Computed properties of Mg3AsCl3 (Pm)

Mg3AsCl3 was derived from Zn3AsCl3 (Pm; itself a constructed crystal) by replacing Zn by Mg.

Method
Our DFT code relaxed the cell in r2SCAN, with our DFT code's soft PAW datasets, plane waves to 500 eV, Gaussian smearing of 0.1 eV. A copy was also relaxed with the hybrid HSE06 (our DFT code), PBEsol (our DFT code) and the machine-learned potential PET-OMAD-S.

Computing times, on virtual CPUs of a shared AMD EPYC server
Method | k-points | One run
r2SCAN (our DFT code) | 6×9×5 | 1.7 min on 1 CPU
PBEsol (our DFT code) | 6×9×5 | 75 s on 1 CPU
revTPSS (VASP) | 6×9×5 | not given
DD-RSH-CAM (VASP) | 3×5×3 | not given
HSE06 (our DFT code) | 6×9×5 | 67 s on 6 CPUs
PET-OMAD-S | n/a | under 1 s on 1 CPU
One run is the wall time to compute the 7-atom cell from scratch, at fixed geometry with those k-points, plus any analysis of its bands, orbitals and charges, which differs between methods. One run of DD-RSH-CAM (VASP) leaves out the run for its permittivity.

Properties
Property | r2SCAN | HSE06 | PBEsol | PET-OMAD-S
Band gap (eV) | 2.06 | 2.35 | 1.47 | n/a
Formation energy (eV/atom) | −1.539 | −1.443 | −1.312 | −1.304
Volume per atom (Å³) | 28.52 | 29.06 | 28.40 | 28.37
Bulk modulus (GPa) | 19 | n/a | 17 | 18
Harmonic-mean electron mass (m_e) | 0.335 | 0.322 | 0.301 | n/a
Harmonic-mean hole mass (m_e) | n/a | 0.53 | 0.50 | n/a
Shear modulus (GPa) | 8 | n/a | 7 | 7

In r2SCAN the gap is direct; the valence edge is mainly As p. The hybrid DD-RSH-CAM in the program VASP disagrees on the band gap, giving 3.53 eV.

Stability
At 0 K, PBEsol finds no imaginary vibration at the zone centre.

Structure
data_Mg3AsCl3
_symmetry_space_group_name_H-M 'Pm'
_symmetry_Int_Tables_number 6
_cell_length_a 6.706
_cell_length_b 4.261
_cell_length_c 6.99
_cell_angle_alpha 90
_cell_angle_beta 91.46
_cell_angle_gamma 90
loop_
_atom_site_label
_atom_site_fract_x
_atom_site_fract_y
_atom_site_fract_z
Cl1 0.8618 0 0.3066
Cl2 0.8503 0.5 0.8445
Cl3 0.4342 0.5 0.4614
Mg1 0.9861 0 0.9908
Mg2 0.5073 0 0.2855
Mg3 0.4743 0.5 0.8175
As1 0.3557 0 0.9569